Relaxed point defects in Ti2ZnN (P63/mmc)

Each is one defect in a periodic cell, named by the atoms that it adds and removes. Nearby atoms may have rearranged, and its site needn't be the most stable one. Unless it was free, the lattice is the bulk crystal's, which may come from another functional.

One N vacancy (N23Ti48Zn24), relaxed in LDA:
95
Lattice="-8.8881 -5.1315 0 8.8881 -5.1315 0 0 0 13.0439" pbc="T T T"
N -1.483 -7.695 0
N 1.483 -7.695 0
N -5.923 -5.132 0
N -2.963 -5.132 0
N 0 -5.132 0
N 2.963 -5.132 0
N 5.923 -5.132 0
N -4.444 -2.566 0
N -1.483 -2.568 0
N 1.483 -2.568 0
N 4.444 -2.566 0
Ti 0 -8.52 1.129
Ti -4.448 -5.988 1.102
Ti -1.479 -5.99 1.102
Ti 1.479 -5.99 1.102
Ti 4.448 -5.988 1.102
Ti -5.947 -3.433 1.097
Ti -2.962 -3.417 1.102
Ti 0 -3.396 1.097
Ti 2.962 -3.417 1.102
Ti 5.947 -3.433 1.097
Ti -1.51 -0.872 1.129
Ti 1.51 -0.872 1.129
Zn -2.959 -6.841 3.256
Zn 0 -6.828 3.261
Zn 2.959 -6.841 3.256
Zn -7.411 -4.279 3.266
Zn -4.445 -4.28 3.256
Zn -1.484 -4.274 3.256
Zn 1.484 -4.274 3.256
Zn 4.445 -4.28 3.256
Zn 7.411 -4.279 3.266
Zn -2.975 -1.718 3.261
Zn 0 -1.706 3.266
Zn 2.975 -1.718 3.261
Ti 0 -8.552 5.42
Ti -4.443 -5.987 5.415
Ti -1.482 -5.986 5.415
Ti 1.482 -5.986 5.415
Ti 4.443 -5.987 5.415
Ti -5.927 -3.422 5.416
Ti -2.963 -3.422 5.415
Ti 0 -3.42 5.416
Ti 2.963 -3.422 5.415
Ti 5.927 -3.422 5.416
Ti -1.482 -0.856 5.42
Ti 1.482 -0.856 5.42
N -1.482 -7.695 6.522
N 1.482 -7.695 6.522
N -5.923 -5.132 6.522
N -2.963 -5.132 6.522
N 0 -5.132 6.522
N 2.963 -5.132 6.522
N 5.923 -5.132 6.522
N -4.444 -2.566 6.522
N -1.482 -2.568 6.522
N 1.482 -2.568 6.522
N 4.444 -2.566 6.522
N 0 0 6.522
Ti -2.963 -6.841 7.629
Ti 0 -6.843 7.628
Ti 2.963 -6.841 7.629
Ti -7.406 -4.276 7.624
Ti -4.443 -4.276 7.629
Ti -1.482 -4.277 7.629
Ti 1.482 -4.277 7.629
Ti 4.443 -4.276 7.629
Ti 7.406 -4.276 7.624
Ti -2.961 -1.71 7.628
Ti 0 -1.711 7.624
Ti 2.961 -1.71 7.628
Zn 0 -8.558 9.778
Zn -4.445 -5.983 9.788
Zn -1.484 -5.989 9.788
Zn 1.484 -5.989 9.788
Zn 4.445 -5.983 9.788
Zn -5.913 -3.414 9.783
Zn -2.959 -3.422 9.788
Zn 0 -3.435 9.783
Zn 2.959 -3.422 9.788
Zn 5.913 -3.414 9.783
Zn -1.477 -0.853 9.778
Zn 1.477 -0.853 9.778
Ti 0 -6.867 11.946
Ti -2.962 -6.846 11.942
Ti 2.962 -6.846 11.942
Ti -7.378 -4.26 11.914
Ti -4.448 -4.275 11.942
Ti -1.479 -4.274 11.942
Ti 1.479 -4.274 11.942
Ti 4.448 -4.275 11.942
Ti 7.378 -4.26 11.914
Ti -2.941 -1.698 11.946
Ti 0 -1.744 11.914
Ti 2.941 -1.698 11.946
